Relaxed structures: Fm-3m CaO(100) on F-43m AlAs(110)

6 cells of CaO(100) on 3 of AlAs(110), with [011] along [1-1-2]; the film is strained by +2.4% and −3.5% in the plane and +0.4% along its normal. The learned potential PET-MAD placed the film on the substrate, for up to three pairs of terminations. DFT then relaxed up to 6 Å on each side of the interface, with the rest of the substrate held and the rest of the film rigid, and the same atoms of each slab alone.

The interface (27 Al, 27 As, 48 Ca and 48 O atoms), relaxed in r2SCAN+rVV10:
150
Lattice="4.0073 5.6672 0 -8.0146 5.6672 0 0 0 50.4" pbc="T T F"
As -2.008 4.08 7.35
As 2 4.08 7.35
As -2.008 9.747 7.35
Al -4.011 5.238 8.029
Al -0.003 5.238 8.029
Al -4.011 10.905 8.029
Al -2.003 2.849 9.472
Al 2.004 2.848 9.472
Al -2.003 8.516 9.472
As -0.001 1.425 9.585
As -4.008 7.093 9.585
As -0.001 7.093 9.585
As -2.003 4.222 11.548
As 2.005 4.222 11.548
As -2.003 9.889 11.548
Al -4.006 5.652 11.588
Al 0.001 5.652 11.588
Al -4.006 11.32 11.588
As 0 1.417 13.571
Al -2.004 2.834 13.571
Al 2.004 2.834 13.571
As -4.007 7.084 13.571
As 0 7.084 13.571
Al -2.004 8.501 13.571
Al 0 0 15.574
As -6.011 4.25 15.574
As -2.004 4.25 15.574
As 2.004 4.25 15.574
Al -4.007 5.667 15.574
Al 0 5.667 15.574
As 0 1.417 17.578
Al -2.004 2.834 17.578
Al 2.004 2.834 17.578
As -4.007 7.084 17.578
As 0 7.084 17.578
Al -2.004 8.501 17.578
As 2.005 4.295 19.538
Al -4.011 5.652 19.536
Al 0.013 0.031 19.621
As -2.013 4.226 19.578
Al -0.019 5.676 19.624
As -2.01 9.915 19.563
Al -2.036 2.749 21.539
As -4.057 7.162 21.501
Al -1.997 8.479 21.541
Al 1.968 2.972 21.574
As 0.037 1.451 21.661
As -0.037 7.016 21.715
Al -4.019 5.256 22.935
As -2.053 4.079 23.549
As 2.074 4.225 23.619
As -2.005 9.792 23.579
Al -0.057 5.473 23.736
Al -7.911 5.726 23.709
O 0.248 0.715 25.414
O -0.199 5.775 25.539
Ca 0.04 3.092 25.911
Ca -0.589 8.086 26.045
Ca 2.025 5.978 26.215
Ca -5.24 6.955 26.186
Ca -2.64 5.072 26.277
Ca -3.348 9.636 26.26
O -2.215 2.63 26.448
O -2.976 7.389 26.384
O 2.317 3.559 26.536
O -4.907 4.676 26.483
Ca -2.289 2.696 28.659
O 0.03 3.158 28.689
Ca 2.352 3.607 28.705
Ca -4.961 4.579 28.692
O -2.556 5.079 28.677
Ca -0.275 5.529 28.749
O 2.054 5.989 28.65
O -5.353 6.915 28.692
Ca -2.951 7.416 28.67
O -0.625 7.843 28.669
O -3.3 9.822 28.663
Ca 0.372 0.815 28.774
O 0.379 0.801 31.085
O -2.293 2.69 31.085
Ca 0.045 3.163 31.085
O 2.382 3.635 31.085
O -4.964 4.579 31.085
Ca -2.627 5.051 31.085
O -0.289 5.524 31.085
Ca 2.048 5.996 31.085
Ca -5.298 6.941 31.085
O -2.961 7.413 31.085
Ca -0.623 7.885 31.085
Ca -3.295 9.774 31.085
Ca 0.379 0.801 33.491
Ca -2.293 2.69 33.491
O 0.045 3.163 33.491
Ca 2.382 3.635 33.491
Ca -4.964 4.579 33.491
O -2.627 5.051 33.491
Ca -0.289 5.524 33.491
O 2.048 5.996 33.491
O -5.298 6.941 33.491
Ca -2.961 7.413 33.491
O -0.623 7.885 33.491
O -3.295 9.774 33.491
O 0.379 0.801 35.897
O -2.293 2.69 35.897
Ca 0.045 3.163 35.897
O 2.382 3.635 35.897
O -4.964 4.579 35.897
Ca -2.627 5.051 35.897
O -0.289 5.524 35.897
Ca 2.048 5.996 35.897
Ca -5.298 6.941 35.897
O -2.961 7.413 35.897
Ca -0.623 7.885 35.897
Ca -3.295 9.774 35.897
Ca 0.379 0.801 38.303
Ca -2.293 2.69 38.303
O 0.045 3.163 38.303
Ca 2.382 3.635 38.303
Ca -4.964 4.579 38.303
O -2.627 5.051 38.303
Ca -0.289 5.524 38.303
O 2.048 5.996 38.303
O -5.298 6.941 38.303
Ca -2.961 7.413 38.303
O -0.623 7.885 38.303
O -3.295 9.774 38.303
O 0.378 0.801 40.686
O -2.294 2.69 40.686
Ca 0.046 3.163 40.697
O 2.381 3.635 40.686
O -4.965 4.58 40.686
Ca -2.626 5.052 40.697
O -0.29 5.524 40.686
Ca 2.049 5.996 40.697
Ca -5.297 6.941 40.697
O -2.962 7.413 40.686
Ca -0.622 7.885 40.697
Ca -3.294 9.774 40.697
O 0.044 3.161 43.035
O -2.627 5.05 43.035
O 2.048 5.994 43.035
O -5.299 6.939 43.035
O -0.623 7.883 43.035
O -3.295 9.772 43.035
Ca 0.379 0.8 43.069
Ca -2.292 2.689 43.069
Ca 2.383 3.634 43.069
Ca -4.964 4.578 43.069
Ca -0.289 5.523 43.069
Ca -2.96 7.412 43.069

The strained slab of Fm-3m CaO(100) alone (48 Ca and 48 O atoms), relaxed in r2SCAN+rVV10:
96
Lattice="4.0073 5.6672 0 -8.0146 5.6672 0 0 0 30.24" pbc="T T F"
O 0.372 0.804 6.778
O -2.299 2.693 6.778
Ca 0.038 3.166 6.756
O 2.376 3.637 6.778
O -4.971 4.582 6.778
Ca -2.633 5.055 6.757
O -0.296 5.527 6.778
Ca 2.042 5.999 6.757
Ca -5.305 6.943 6.756
O -2.967 7.416 6.778
Ca -0.629 7.888 6.756
Ca -3.301 9.777 6.757
Ca 0.373 0.804 9.121
Ca -2.299 2.693 9.121
O 0.038 3.166 9.111
Ca 2.376 3.638 9.121
Ca -4.971 4.582 9.121
O -2.633 5.055 9.111
Ca -0.295 5.527 9.121
O 2.042 5.999 9.111
O -5.305 6.944 9.111
Ca -2.967 7.416 9.121
O -0.629 7.888 9.111
O -3.301 9.777 9.111
O 0.372 0.804 11.512
O -2.299 2.694 11.512
Ca 0.039 3.166 11.512
O 2.376 3.638 11.512
O -4.971 4.583 11.512
Ca -2.633 5.055 11.512
O -0.295 5.527 11.512
Ca 2.042 5.999 11.512
Ca -5.305 6.944 11.512
O -2.967 7.416 11.512
Ca -0.629 7.888 11.512
Ca -3.301 9.778 11.512
Ca 0.372 0.804 13.918
Ca -2.299 2.694 13.918
O 0.039 3.166 13.918
Ca 2.376 3.638 13.918
Ca -4.971 4.583 13.918
O -2.633 5.055 13.918
Ca -0.295 5.527 13.918
O 2.042 5.999 13.918
O -5.305 6.944 13.918
Ca -2.967 7.416 13.918
O -0.629 7.888 13.918
O -3.301 9.778 13.918
O 0.372 0.804 16.324
O -2.299 2.694 16.324
Ca 0.039 3.166 16.324
O 2.376 3.638 16.324
O -4.971 4.583 16.324
Ca -2.633 5.055 16.324
O -0.295 5.527 16.324
Ca 2.042 5.999 16.324
Ca -5.305 6.944 16.324
O -2.967 7.416 16.324
Ca -0.629 7.888 16.324
Ca -3.301 9.778 16.324
Ca 0.372 0.804 18.73
Ca -2.299 2.694 18.73
O 0.039 3.166 18.73
Ca 2.376 3.638 18.73
Ca -4.971 4.583 18.73
O -2.633 5.055 18.73
Ca -0.295 5.527 18.73
O 2.042 5.999 18.73
O -5.305 6.944 18.73
Ca -2.967 7.416 18.73
O -0.629 7.888 18.73
O -3.301 9.778 18.73
O 0.372 0.805 21.113
O -2.3 2.694 21.113
Ca 0.04 3.166 21.124
O 2.375 3.638 21.113
O -4.971 4.583 21.113
Ca -2.632 5.055 21.124
O -0.296 5.527 21.113
Ca 2.043 6 21.124
Ca -5.304 6.944 21.124
O -2.968 7.417 21.113
Ca -0.628 7.889 21.124
Ca -3.3 9.778 21.124
Ca 0.373 0.804 23.495
Ca -2.299 2.693 23.495
O 0.038 3.164 23.462
Ca 2.377 3.637 23.495
Ca -4.97 4.582 23.495
O -2.634 5.053 23.462
Ca -0.295 5.526 23.495
O 2.042 5.998 23.462
O -5.305 6.942 23.462
Ca -2.967 7.415 23.495
O -0.63 7.887 23.462
O -3.301 9.776 23.462
